Relaxed point defects in Cu2ZnSnTeSe3 (Cm)

Each is one defect in a periodic cell, named by the atoms that it adds and removes. Nearby atoms may have rearranged, and its site needn't be the most stable one. Unless it was free, the lattice is the bulk crystal's, which may come from another functional.

One Se vacancy (Cu12Se17Sn6Te6Zn6, charge -2), loosely relaxed in r2SCAN+rVV10:
47
Lattice="8.1798 -4.0639 -5.7755 -8.205 4.0639 -5.7865 8.1924 8.1279 0.0055" pbc="T T T"
Se 4.196 4.048 -10.081
Sn 6.045 0.094 -8.734
Sn 6.839 8.156 -8.731
Zn 2.138 8.101 -8.649
Zn 1.507 0.015 -8.496
Sn 2.113 4.054 -8.536
Sn 10.334 4.058 -8.483
Zn -2.17 4.004 -8.419
Zn 6.051 4.126 -8.425
Se 6.024 -2.059 -7.109
Se 6.139 6.134 -7.059
Se 2.022 6.214 -7.084
Se 2.111 10.059 -7.106
Se 10.258 1.92 -6.961
Se -2.076 2.005 -7.033
Se 1.984 1.958 -6.999
Se 6.153 2.139 -6.991
Se -2.106 6 -6.999
Se 10.167 6.194 -6.993
Cu 8.142 -1.776 -6.221
Cu 0.005 9.866 -6.196
Cu 4.078 1.893 -5.804
Cu -0.022 6.053 -5.805
Cu 4.076 6.204 -5.816
Cu 4.032 -1.94 -5.745
Cu 8.194 2.011 -5.724
Cu 12.283 1.963 -5.666
Cu -0.066 2.166 -5.723
Cu 8.125 5.913 -5.724
Cu -4.115 6.15 -5.681
Cu 4.098 10.044 -5.723
Te 3.864 4.053 -4.478
Te -4.638 4.018 -4.393
Se 8.465 3.975 -4.382
Se 0.136 4.116 -4.381
Te 8.08 8.105 -4.414
Te -0.094 8.182 -4.352
Te 8.067 -0.136 -4.337
Se 4.222 -0.007 -4.34
Te 12.477 4.099 -4.309
Se 4.174 8.093 -4.341
Sn 6.228 4.059 -2.891
Sn 2.128 0.002 -2.827
Zn 1.939 4.11 -2.762
Zn 6.061 8.134 -2.749
Se 2.097 2.137 -1.299
Se 6.097 6.216 -1.236

One Te vacancy (Cu12Se18Sn6Te5Zn6, charge -2), loosely relaxed in r2SCAN+rVV10:
47
Lattice="8.1798 -4.0639 -5.7755 -8.205 4.0639 -5.7865 8.1924 8.1279 0.0055" pbc="T T T"
Se 0.153 -0.041 -10.276
Se 4.175 3.961 -10.075
Zn 2.073 8.057 -8.663
Sn 2.047 4.029 -8.587
Sn 10.267 4.022 -8.553
Zn -2.234 4.102 -8.468
Zn 1.613 -0.049 -8.434
Zn 6.079 3.957 -8.433
Sn 6.419 8.409 -8.199
Se 6.177 -1.996 -7.175
Se 6.142 1.947 -7.124
Se 6.169 5.911 -7.059
Se 2.082 6.137 -7.068
Se -1.938 6.179 -7.108
Se 1.942 10.029 -7.14
Se 2.001 1.929 -7.036
Se 10.267 1.956 -6.971
Se 10.329 6.157 -7.044
Se -2.338 2.87 -6.417
Cu -4.016 6.538 -6.096
Cu 3.972 9.718 -6.047
Cu 8.179 -2.143 -5.853
Cu 4.231 -1.978 -5.777
Cu 4.131 1.919 -5.834
Cu 8.143 2.035 -5.816
Cu -0.1 2.186 -5.777
Cu 8.229 5.923 -5.821
Cu 4.154 6.19 -5.798
Cu -0.055 10.201 -5.795
Cu 12.332 1.884 -5.667
Cu 0.082 5.925 -5.731
Te 8.07 8.101 -4.48
Te 8.011 -0.073 -4.386
Se 4.183 -0.014 -4.384
Te 3.996 4.037 -4.404
Se 8.342 3.99 -4.406
Te -0.112 8.085 -4.422
Te 12.407 4.047 -4.325
Se 4.154 8.113 -4.337
Se 0.086 4.058 -4.233
Sn -2.464 4.063 -3.253
Sn 6.274 4.175 -2.875
Sn 2.111 -0.023 -2.844
Zn 1.963 4.065 -2.718
Zn 6.08 8.205 -2.738
Se 6.115 6.211 -1.281
Se 2.099 2.055 -1.247

One Sn vacancy (Cu12Se18Sn5Te6Zn6, charge -4), loosely relaxed in r2SCAN+rVV10:
47
Lattice="8.1798 -4.0639 -5.7755 -8.205 4.0639 -5.7865 8.1924 8.1279 0.0055" pbc="T T T"
Se 4.179 4.063 -10.122
Se 8.026 8.134 -10.038
Zn 2.16 8.134 -8.672
Zn 1.716 -0.022 -8.641
Sn 6.167 -0.016 -8.607
Sn 2.096 4.071 -8.584
Sn 10.307 4.093 -8.567
Zn -2.166 3.931 -8.446
Zn 6.043 4.206 -8.404
Se -2.089 1.944 -7.203
Se 1.999 1.959 -7.073
Se 6.134 2.087 -7.056
Se -2.078 6.029 -7.082
Se 2.04 6.172 -7.052
Se 6.144 6.179 -7.147
Se 2.01 10.074 -7.06
Se 6.124 -2.095 -7.041
Se 10.247 1.971 -7.039
Se 10.217 6.178 -7.028
Cu -0.131 2.139 -5.901
Cu 4.171 6.205 -5.852
Cu 4.15 10.103 -5.874
Cu 4.062 1.916 -5.803
Cu 8.189 2.138 -5.775
Cu 8.095 5.925 -5.835
Cu -0.018 5.984 -5.781
Cu -4.106 6.189 -5.764
Cu 8.189 -2.226 -5.715
Cu 12.268 2.043 -5.677
Cu 12.253 6.092 -5.705
Cu 0.009 10.361 -5.711
Te 8.083 8.106 -4.466
Se 4.174 -0.012 -4.364
Te 8.074 -0.012 -4.415
Te -4.28 4.036 -4.388
Se 0.079 4.018 -4.368
Te 3.985 4.071 -4.423
Te -0.11 8.127 -4.408
Se 4.175 8.138 -4.388
Se 8.346 4.047 -4.334
Te 12.501 4.073 -4.21
Sn 2.103 -0.019 -2.802
Zn 1.965 4.063 -2.762
Sn 6.246 4.096 -2.813
Zn 6.06 8.122 -2.768
Se 2.036 2.106 -1.266
Se 6.129 6.177 -1.232

One Sn vacancy (Cu12Se18Sn5Te6Zn6, charge -2, atomic moments summing to 1.6 μB), loosely relaxed in r2SCAN+rVV10:
47
Lattice="8.1798 -4.0639 -5.7755 -8.205 4.0639 -5.7865 8.1924 8.1279 0.0055" pbc="T T T"
Se 4.168 4.07 -10.139
Se 8.057 8.129 -10.027
Zn 2.141 8.121 -8.669
Zn 1.756 -0.016 -8.602
Sn 6.161 0 -8.604
Sn 2.099 4.065 -8.587
Sn 10.298 4.074 -8.579
Zn 6.035 4.181 -8.451
Zn -2.157 3.941 -8.428
Se -2.092 1.944 -7.186
Se 6.105 6.146 -7.152
Se 6.132 -2.094 -7.053
Se 2.016 1.962 -7.056
Se 6.138 2.097 -7.057
Se -2.074 6.036 -7.073
Se 2.038 6.168 -7.061
Se 2.017 10.08 -7.062
Se 10.257 1.979 -7.024
Se 10.225 6.143 -7.012
Cu -0.127 2.156 -5.912
Cu 8.077 5.939 -5.864
Cu 4.138 10.098 -5.871
Cu 4.087 1.891 -5.786
Cu 8.186 2.12 -5.771
Cu -0.008 5.994 -5.78
Cu -4.118 6.201 -5.784
Cu 4.15 6.181 -5.838
Cu 8.194 -2.236 -5.72
Cu 4.075 -2.011 -5.722
Cu 0.027 10.385 -5.717
Cu 12.269 2.08 -5.65
Te 8.07 8.123 -4.477
Te 8.062 -0.026 -4.409
Te -4.266 4.045 -4.41
Se 0.068 4.029 -4.365
Te 3.993 4.049 -4.425
Se 8.326 4.057 -4.365
Te -0.117 8.136 -4.42
Se 4.168 8.124 -4.385
Se 4.17 -0.025 -4.339
Te 12.535 4.094 -4.189
Sn 2.074 -0.013 -2.814
Zn 1.948 4.08 -2.758
Sn 6.253 4.09 -2.793
Zn 6.06 8.115 -2.774
Se 2.027 2.098 -1.269
Se 6.137 6.172 -1.236

One Sn vacancy (Cu12Se18Sn5Te6Zn6, charge -3, atomic moments summing to 0.8 μB), loosely relaxed in r2SCAN+rVV10:
47
Lattice="8.1798 -4.0639 -5.7755 -8.205 4.0639 -5.7865 8.1924 8.1279 0.0055" pbc="T T T"
Se 4.163 4.068 -10.131
Se 8.051 8.152 -10.027
Zn 2.151 8.145 -8.704
Zn 1.749 -0.021 -8.623
Sn 6.16 -0.013 -8.604
Sn 2.093 4.07 -8.58
Sn 10.29 4.086 -8.565
Zn -2.172 3.932 -8.432
Zn 6.038 4.186 -8.443
Se -2.089 1.936 -7.2
Se 2.002 1.964 -7.062
Se 6.129 2.089 -7.06
Se -2.076 6.033 -7.081
Se 6.129 6.127 -7.116
Se 2.041 6.183 -7.068
Se 2.026 10.071 -7.066
Se 6.118 -2.095 -7.036
Se 10.246 1.973 -7.033
Se 10.234 6.171 -7.022
Cu -0.133 2.142 -5.902
Cu 8.1 5.917 -5.851
Cu 4.158 10.108 -5.86
Cu 4.07 1.905 -5.79
Cu 8.178 2.111 -5.778
Cu -0.007 6.002 -5.786
Cu -4.11 6.198 -5.775
Cu 4.145 6.198 -5.835
Cu 8.196 -2.216 -5.737
Cu 12.279 2.054 -5.681
Cu 12.257 6.076 -5.683
Cu 0.043 10.401 -5.709
Te 8.066 8.11 -4.473
Se 4.165 -0.022 -4.355
Te 8.061 -0.026 -4.404
Te -4.271 4.047 -4.395
Se 0.063 4.032 -4.374
Se 8.338 4.033 -4.358
Te 3.993 4.063 -4.427
Te -0.115 8.146 -4.422
Se 4.162 8.14 -4.379
Te 12.535 4.057 -4.183
Sn 2.088 -0.019 -2.806
Zn 1.945 4.083 -2.771
Sn 6.25 4.099 -2.807
Zn 6.054 8.118 -2.763
Se 2.038 2.109 -1.275
Se 6.14 6.178 -1.226

One interstitial Se atom (Cu12Se19Sn6Te6Zn6, charge -2), loosely relaxed in r2SCAN+rVV10:
49
Lattice="8.1798 -4.0639 -5.7755 -8.205 4.0639 -5.7865 8.1924 8.1279 0.0055" pbc="T T T"
Se 4.194 4.052 -10.108
Se 8.284 7.997 -10.023
Sn 2.101 4.038 -8.577
Zn 1.982 8.138 -8.609
Sn 6.179 8.158 -8.573
Zn 1.992 -0.151 -8.521
Sn 10.326 4.044 -8.533
Zn -2.112 4.081 -8.525
Zn 6.041 4.212 -8.4
Se 2.139 1.854 -7.162
Se -2.067 6.045 -7.068
Se 2.045 6.225 -7.127
Se 2.089 10.051 -7.081
Se 10.199 1.934 -7.023
Se -2.035 2.11 -7.043
Se 6.067 2.301 -6.915
Se 6.079 6.14 -6.944
Se 10.206 6.105 -6.943
Se 6.118 -2.325 -6.794
Cu 0.078 2.031 -5.966
Cu 0.036 10.293 -5.867
Cu 12.298 1.855 -5.824
Cu 8.158 2.144 -5.777
Cu -0.028 6.133 -5.769
Cu 4.132 9.931 -5.788
Cu 4.05 -1.906 -5.697
Cu 4.049 1.974 -5.712
Cu 8.146 6.007 -5.723
Cu 3.998 6.142 -5.73
Cu 8.252 -2.284 -5.628
Cu -4.038 6.064 -5.608
Se 0.702 4.062 -4.885
Te 12.198 4.006 -4.455
Te 8.091 -0.032 -4.442
Se 8.322 4.058 -4.354
Te 8.101 8.133 -4.376
Te -0.065 8.238 -4.366
Se 4.192 0.018 -4.323
Te -4.233 3.838 -4.331
Te 3.729 4.042 -4.295
Se 4.213 8.052 -4.295
Sn -1.86 5.269 -3.64
Sn 6.141 3.991 -2.961
Sn 2.137 0.007 -2.753
Se -0.792 3.062 -2.732
Zn 6.076 8.06 -2.624
Zn 1.594 3.924 -2.53
Se 6.177 6.012 -1.29
Se 2.136 1.99 -1.092

One interstitial Se atom (Cu12Se19Sn6Te6Zn6, charge -1, atomic moments summing to 0.8 μB), loosely relaxed in r2SCAN+rVV10:
49
Lattice="8.1798 -4.0639 -5.7755 -8.205 4.0639 -5.7865 8.1924 8.1279 0.0055" pbc="T T T"
Se 4.172 4.061 -10.093
Se 8.313 7.981 -10.039
Zn -2.121 4.07 -8.56
Sn 2.068 4.075 -8.574
Zn 1.972 8.128 -8.585
Sn 6.198 8.149 -8.597
Zn 2.028 -0.107 -8.535
Sn 10.304 4.046 -8.536
Zn 6.012 4.27 -8.415
Se 2.128 1.885 -7.17
Se -2.038 2.1 -7.079
Se -2.067 6.03 -7.088
Se 2.002 6.231 -7.075
Se 2.088 10.066 -7.083
Se 10.194 1.935 -7.035
Se 6.074 2.323 -6.98
Se 10.203 6.121 -6.973
Se 6.079 6.165 -6.934
Se 6.101 -2.351 -6.746
Cu 0.059 1.99 -5.981
Cu 0.036 10.279 -5.877
Cu 12.278 1.855 -5.818
Cu 4.068 1.983 -5.751
Cu 8.141 2.155 -5.807
Cu 4.137 9.915 -5.817
Cu 4.013 -1.916 -5.685
Cu 8.16 6.01 -5.728
Cu -0.095 6.078 -5.697
Cu 3.99 6.175 -5.726
Cu 8.265 -2.286 -5.623
Cu -3.997 6.084 -5.604
Se 0.647 4.007 -4.869
Te 8.083 -0.026 -4.463
Te -4.174 3.844 -4.365
Te 12.194 3.998 -4.436
Se 8.315 4.052 -4.363
Te 8.093 8.127 -4.366
Te -0.104 8.237 -4.361
Se 4.177 0.027 -4.344
Te 3.826 4.057 -4.305
Se 4.2 8.076 -4.282
Sn -1.815 5.168 -3.582
Sn 6.183 4.008 -2.916
Sn 2.141 0.023 -2.752
Se -0.773 3.014 -2.649
Zn 1.667 3.924 -2.561
Zn 6.07 8.064 -2.619
Se 6.163 6.021 -1.273
Se 2.158 1.999 -1.086

One interstitial Te atom (Cu12Se18Sn6Te7Zn6, charge -2), loosely relaxed in r2SCAN+rVV10:
49
Lattice="8.1798 -4.0639 -5.7755 -8.205 4.0639 -5.7865 8.1924 8.1279 0.0055" pbc="T T T"
Se 4.131 4.139 -10.157
Se 0.209 -0.102 -9.951
Sn 1.964 4.079 -8.669
Sn 10.304 4.086 -8.61
Zn 5.985 4.242 -8.624
Sn 6.242 8.217 -8.577
Zn 2.172 0.004 -8.475
Zn 1.982 8.138 -8.384
Se 2.134 1.999 -7.062
Se -1.975 2.199 -7.081
Se -2.032 6.016 -7.107
Te 5.779 0.036 -6.952
Se 10.318 2.033 -7.05
Se 2.126 6.142 -7.044
Se 10.356 6.138 -7.027
Se 6.195 6.15 -7.043
Se 6.304 2.689 -6.881
Se 2.046 10.065 -6.907
Se 6.264 -2.823 -6.678
Cu 0.036 6.08 -5.922
Cu -4.078 6.387 -5.921
Cu 4.219 -1.958 -5.759
Cu 4.209 2.001 -5.84
Cu 12.351 1.995 -5.774
Cu 8.281 5.992 -5.84
Cu 4.161 6.156 -5.773
Cu -4.02 2.01 -5.737
Cu 0.124 2.181 -5.747
Cu 8.383 2.352 -5.726
Cu -0.004 10.269 -5.708
Cu 8.328 -2.306 -5.601
Te 7.959 0.045 -4.668
Te -4.242 4.271 -4.551
Se 0.171 4.223 -4.457
Te -0.111 8.111 -4.426
Se 4.189 8.106 -4.39
Te 8.225 8.092 -4.413
Se 4.052 0.019 -4.311
Te 3.945 4.069 -4.341
Te 12.15 4.067 -4.292
Se 8.386 4.179 -4.235
Sn -1.932 2.762 -3.691
Zn 6.041 0.033 -2.871
Sn 6.229 4.015 -2.844
Zn 1.856 4.127 -2.759
Zn 6.108 7.94 -2.834
Sn 2.136 0.014 -2.601
Se 6.204 6.046 -1.275
Se 2.003 2.228 -1.233

One interstitial Te atom (Cu12Se18Sn6Te7Zn6, charge -1, atomic moments summing to 0.8 μB), loosely relaxed in r2SCAN+rVV10:
49
Lattice="8.1798 -4.0639 -5.7755 -8.205 4.0639 -5.7865 8.1924 8.1279 0.0055" pbc="T T T"
Se 4.13 4.112 -10.149
Se 0.229 -0.121 -9.966
Zn -2.144 4.106 -8.589
Sn 2.008 4.079 -8.629
Sn 10.295 4.09 -8.588
Zn 5.98 4.238 -8.603
Sn 6.257 8.202 -8.602
Zn 2.189 -0.002 -8.488
Zn 1.971 8.163 -8.424
Se 2.147 1.979 -7.055
Se 10.287 2.013 -7.051
Se -1.979 2.168 -7.078
Se -2.029 6.051 -7.098
Se 2.126 6.174 -7.065
Se 10.37 6.149 -7.014
Se 6.192 6.155 -7.049
Te 5.802 -0.014 -6.945
Se 6.28 2.641 -6.871
Se 2.063 10.087 -6.938
Se 6.283 -2.799 -6.619
Cu -4.097 6.396 -5.951
Cu 8.28 6.006 -5.856
Cu 0.046 6.112 -5.925
Cu 4.219 1.962 -5.804
Cu 12.324 1.95 -5.781
Cu 0.121 2.173 -5.775
Cu 4.152 6.174 -5.791
Cu 4.232 -1.945 -5.703
Cu -4.017 1.997 -5.727
Cu 8.357 2.312 -5.706
Cu 0.002 10.255 -5.742
Cu 8.374 -2.284 -5.572
Te 7.999 0.033 -4.58
Te -4.239 4.281 -4.584
Se 0.18 4.225 -4.509
Te 3.959 4.081 -4.372
Te -0.117 8.122 -4.407
Se 4.173 8.104 -4.375
Te 8.174 8.099 -4.42
Te 12.16 4.032 -4.317
Se 8.374 4.185 -4.266
Se 4.067 0.008 -4.238
Sn -1.936 2.815 -3.737
Sn 6.231 4.038 -2.854
Zn 1.853 4.141 -2.798
Zn 6.075 7.985 -2.798
Sn 2.074 0.012 -2.637
Se 1.998 2.219 -1.281
Se 6.186 6.059 -1.272

One interstitial Zn atom (Cu12Se18Sn6Te6Zn7, charge +2), loosely relaxed in r2SCAN+rVV10:
49
Lattice="8.1798 -4.0639 -5.7755 -8.205 4.0639 -5.7865 8.1924 8.1279 0.0055" pbc="T T T"
Se 0.039 -0.014 -10.096
Se 4.129 4.037 -10.146
Zn 8.2 2.039 -8.621
Sn 2.067 4.141 -8.58
Zn 5.952 4.218 -8.552
Sn 10.465 4.302 -8.581
Sn 6.153 8.164 -8.569
Sn 5.997 -0.197 -8.544
Zn 1.914 0.054 -8.514
Zn -2.083 4.136 -8.549
Zn 1.887 8.109 -8.513
Se 2.056 2.032 -7.073
Se 6.093 2.086 -7.143
Se 10.294 2.06 -7.14
Se -2.067 2.156 -7.078
Se 2.038 10.107 -7.074
Se 6.115 -2.193 -6.955
Se -2.002 6.046 -6.985
Se 6.128 6.083 -7.005
Se 1.975 6.183 -6.97
Se 10.225 6.272 -6.951
Cu -0.004 2.092 -5.905
Cu 8.195 2.165 -5.915
Cu -0.018 10.46 -5.941
Cu -4.074 6.196 -5.816
Cu 4.06 6.244 -5.815
Cu 4.089 10.073 -5.815
Cu 8.189 -2.163 -5.73
Cu 4.078 -1.913 -5.723
Cu 4.001 1.93 -5.698
Cu 12.372 1.925 -5.678
Cu 8.178 5.994 -5.736
Cu -0.013 5.992 -5.548
Te 8.1 0.036 -4.482
Te -4.288 4.06 -4.459
Te -0.071 0.034 -4.428
Se 8.26 4.037 -4.377
Te 4.039 4.093 -4.437
Te 12.124 4.062 -4.381
Se 4.259 8.153 -4.408
Te -0.054 8.289 -4.388
Se 4.223 0.013 -4.334
Se 0.02 3.946 -4.237
Sn 2.141 0.009 -2.815
Sn 6.231 4.035 -2.789
Zn 6.108 8.11 -2.771
Zn 2.095 3.942 -2.747
Se 6.121 6.151 -1.288
Se 2.052 2.067 -1.215

One interstitial Zn atom (Cu12Se18Sn6Te6Zn7, charge +1, atomic moments summing to 0.7 μB), relaxed in r2SCAN+rVV10:
49
Lattice="8.1798 -4.0639 -5.7755 -8.205 4.0639 -5.7865 8.1924 8.1279 0.0055" pbc="T T T"
Se 0.047 -0.021 -10.085
Se 4.118 4.038 -10.149
Zn 8.2 2.04 -8.618
Sn 2.056 4.148 -8.582
Zn 5.948 4.221 -8.562
Sn 10.49 4.313 -8.565
Sn 6.154 8.171 -8.562
Sn 6.011 -0.213 -8.516
Zn 1.921 0.052 -8.508
Zn -2.086 4.14 -8.549
Zn 1.887 8.107 -8.512
Se 2.054 2.036 -7.074
Se 10.279 2 -7.124
Se -2.059 2.178 -7.082
Se 6.091 2.16 -7.13
Se 2.034 10.103 -7.079
Se -2.007 6.042 -6.982
Se 6.128 6.079 -7.012
Se 1.985 6.197 -6.974
Se 6.111 -2.265 -6.915
Se 10.222 6.33 -6.913
Cu -0.001 2.095 -5.898
Cu 8.188 2.166 -5.909
Cu -0.022 10.457 -5.94
Cu -4.084 6.19 -5.819
Cu 4.069 6.233 -5.809
Cu 4.092 10.087 -5.834
Cu 8.194 -2.18 -5.733
Cu 4.079 -1.931 -5.707
Cu 4.01 1.929 -5.712
Cu 12.364 1.92 -5.696
Cu 8.167 6.002 -5.735
Cu -0.009 6.012 -5.562
Te 8.089 0.029 -4.486
Te -4.313 4.061 -4.465
Se 4.3 8.16 -4.452
Te -0.09 0.04 -4.42
Se 8.276 4.043 -4.374
Te 12.122 4.047 -4.37
Te 4.033 4.087 -4.438
Te -0.083 8.291 -4.386
Se 4.235 0.014 -4.335
Se 0.069 3.969 -4.267
Sn 2.142 0.003 -2.827
Zn 2.087 3.935 -2.754
Sn 6.239 4.027 -2.792
Zn 6.084 8.103 -2.773
Se 6.119 6.147 -1.298
Se 2.047 2.06 -1.233

One interstitial Sn atom (Cu12Se18Sn7Te6Zn6, charge +2), loosely relaxed in r2SCAN+rVV10:
49
Lattice="8.1798 -4.0639 -5.7755 -8.205 4.0639 -5.7865 8.1924 8.1279 0.0055" pbc="T T T"
Se 4.033 3.963 -10.186
Se 0.038 0.024 -10.085
Sn 6.163 -0.051 -8.597
Zn 5.839 4.046 -8.633
Sn 2.014 4.06 -8.594
Zn 1.986 8.077 -8.552
Sn 6.111 8.153 -8.58
Zn 1.896 0.304 -8.465
Zn -2.241 4.007 -8.514
Sn 8.635 3.636 -7.342
Se 6.089 -2.142 -7.096
Se 6.121 2.069 -7.101
Se 6.071 6.004 -7.132
Se 2.016 6.136 -7.072
Se 10.288 6.369 -7.112
Se 2.079 10.06 -7.123
Se 10.407 1.737 -7.025
Se -2.1 2.082 -6.991
Se -2.103 5.981 -7.049
Se 2.044 2.102 -6.916
Cu 8.137 -2.236 -5.881
Cu -0.028 5.797 -5.89
Cu 8.204 5.948 -5.948
Cu 4.051 6.091 -5.861
Cu -4.172 6.18 -5.903
Cu 4.082 -1.918 -5.813
Cu 12.403 1.876 -5.706
Cu 4.141 1.951 -5.73
Cu -0.057 2.067 -5.744
Cu 4.074 9.941 -5.697
Cu 0.149 10.216 -5.675
Cu 8.739 1.968 -5.29
Te 12.155 4.053 -4.473
Te -0.204 7.923 -4.541
Te 8.014 8.009 -4.459
Te 7.979 -0.197 -4.371
Se 4.158 -0.02 -4.394
Te -4.271 4.093 -4.435
Te 4.013 4.055 -4.367
Se 0.047 3.988 -4.344
Se 8.254 4.057 -4.253
Se 4.152 7.9 -4.344
Sn 2.18 9.47 -3.846
Sn 2.058 -0.046 -2.898
Zn 1.929 3.959 -2.761
Zn 6.012 8.066 -2.755
Sn 6.185 4.076 -2.698
Se 1.99 1.981 -1.324
Se 6.239 6.176 -1.171

One interstitial Sn atom (Cu12Se18Sn7Te6Zn6, charge +1, atomic moments summing to 0.8 μB), loosely relaxed in r2SCAN+rVV10:
49
Lattice="8.1798 -4.0639 -5.7755 -8.205 4.0639 -5.7865 8.1924 8.1279 0.0055" pbc="T T T"
Se 4.026 3.963 -10.118
Se 8.232 8.095 -10.105
Sn 6.214 -0.064 -8.556
Zn -2.189 4.043 -8.553
Zn 5.841 3.984 -8.558
Sn 1.986 4.086 -8.567
Sn 6.139 8.104 -8.58
Zn 1.915 0.204 -8.484
Zn 1.941 8.071 -8.541
Sn 8.866 3.854 -7.462
Se 6.102 -2.158 -7.053
Se -1.989 2.089 -7.085
Se 6.093 5.969 -7.094
Se 2.088 10.055 -7.099
Se 10.354 1.746 -7.013
Se 6.116 2.032 -7.014
Se 2.044 2.057 -6.971
Se -2.101 5.973 -7.039
Se 2.002 6.15 -7.025
Se 10.312 6.35 -6.98
Cu -4.162 6.199 -5.867
Cu 8.159 -2.242 -5.837
Cu -0.039 5.841 -5.819
Cu 8.176 5.925 -5.825
Cu 4.06 6.116 -5.834
Cu 4.225 10.006 -5.809
Cu 0.048 10.191 -5.776
Cu 4.124 -1.94 -5.726
Cu 4.102 1.926 -5.731
Cu 12.33 1.852 -5.684
Cu -0.01 2.036 -5.745
Cu 8.25 1.993 -5.709
Te -0.316 7.946 -4.48
Te 8.012 -0.142 -4.422
Te 3.994 4.046 -4.386
Te 12.152 4.022 -4.429
Te -4.177 4.094 -4.42
Se 4.263 7.99 -4.418
Te 8 8.023 -4.397
Se 4.163 -0.014 -4.348
Se 0.068 3.96 -4.347
Se 8.225 3.985 -4.273
Sn 2.244 9.598 -3.979
Sn 2.071 -0.051 -2.866
Zn 1.937 3.967 -2.765
Sn 6.167 4.047 -2.717
Zn 5.974 8.057 -2.727
Se 2.007 1.994 -1.302
Se 6.152 6.139 -1.195

Se in place of one Cu atom (Cu11Se19Sn6Te6Zn6, charge +1), loosely relaxed in r2SCAN+rVV10:
48
Lattice="8.1798 -4.0639 -5.7755 -8.205 4.0639 -5.7865 8.1924 8.1279 0.0055" pbc="T T T"
Se 0.724 1.669 -11.049
Se 4.193 4.073 -10.183
Se 8.172 7.775 -9.734
Sn 6.097 -0.012 -8.647
Zn -2.233 4 -8.585
Sn 2.161 4.089 -8.584
Zn 6.043 4.07 -8.552
Sn 10.278 4.111 -8.598
Zn 1.902 8.172 -8.551
Zn 2.039 -0.037 -8.367
Sn 5.977 8.083 -8.425
Se -1.927 5.992 -7.152
Se 6.099 -2.015 -7.099
Se 10.248 2.003 -7.093
Se 6.076 2.081 -7.1
Se 2.063 6.193 -7.076
Se 1.979 10.15 -7.059
Se 1.986 2.01 -7.029
Se -2.117 2.121 -7.022
Se 6.086 5.965 -6.973
Se 10.198 6.099 -6.946
Cu 8.156 2.158 -5.938
Cu -3.891 6.252 -5.853
Cu 4.106 -1.923 -5.841
Cu 4.063 1.923 -5.809
Cu 12.29 1.95 -5.784
Cu -0.054 2.109 -5.786
Cu 0.056 5.978 -5.815
Cu 4.045 6.24 -5.754
Cu 4.015 10.115 -5.763
Cu -0.051 10.26 -5.775
Cu 8.135 5.907 -5.722
Te 8.108 0.003 -4.489
Te -4.301 4.141 -4.458
Te 3.981 4.07 -4.469
Se 4.144 -0.016 -4.407
Se 8.228 3.95 -4.359
Se -0.004 4.056 -4.407
Te 12.13 4.087 -4.433
Te -0.116 8.09 -4.449
Te 8.041 8.092 -4.434
Se 4.146 8.169 -4.375
Sn 2.086 0.03 -2.851
Zn 1.89 4.216 -2.909
Sn 6.164 4.09 -2.804
Zn 6.005 8.213 -2.751
Se 2.393 2.267 -1.508
Se 6.132 6.204 -1.282

Se in place of one Zn atom (Cu12Se19Sn6Te6Zn5, charge +2), loosely relaxed in r2SCAN+rVV10:
48
Lattice="8.1798 -4.0639 -5.7755 -8.205 4.0639 -5.7865 8.1924 8.1279 0.0055" pbc="T T T"
Se -0.081 0.065 -10.418
Se 4.18 4.052 -10.089
Se 1.801 -0.384 -8.745
Zn 1.923 8.141 -8.559
Sn 6.181 8.148 -8.573
Sn 6.167 0.049 -8.536
Sn 10.304 4.002 -8.537
Zn -2.111 4.059 -8.491
Sn 2.123 4.081 -8.532
Zn 6.074 4.079 -8.519
Se 6.102 -2.1 -7.089
Se 2.04 10.089 -7.058
Se 10.217 1.903 -7.036
Se -2.013 2.093 -7.018
Se 6.159 2.126 -7.001
Se -2.044 6.023 -7.003
Se 6.157 6.058 -7.041
Se 2.048 6.201 -7.038
Se 2.093 2.116 -6.885
Se 10.303 5.943 -6.799
Cu 8.181 -2.006 -5.944
Cu -0.044 10.251 -5.866
Cu 12.252 1.877 -5.773
Cu 8.212 2.109 -5.752
Cu 0.036 6.068 -5.778
Cu -4.11 6.297 -5.848
Cu 4.1 6.3 -5.817
Cu 4.112 10.048 -5.811
Cu 4.19 -1.92 -5.662
Cu 4.13 1.952 -5.731
Cu 0.049 2.189 -5.747
Cu 8.173 5.958 -5.732
Te -4.236 4.088 -4.547
Te 3.978 4.14 -4.472
Te 8.11 -0.023 -4.371
Te 12.176 4.021 -4.408
Se 0.001 4.126 -4.379
Te 8.105 8.132 -4.422
Te -0.081 8.177 -4.393
Se 4.228 0.024 -4.3
Se 8.233 4.023 -4.33
Se 4.179 8.154 -4.332
Sn 2.124 -0.014 -2.818
Sn 6.168 4.036 -2.784
Zn 1.923 4.091 -2.834
Zn 6.079 8.089 -2.775
Se 2.069 2.123 -1.337
Se 6.099 6.137 -1.279
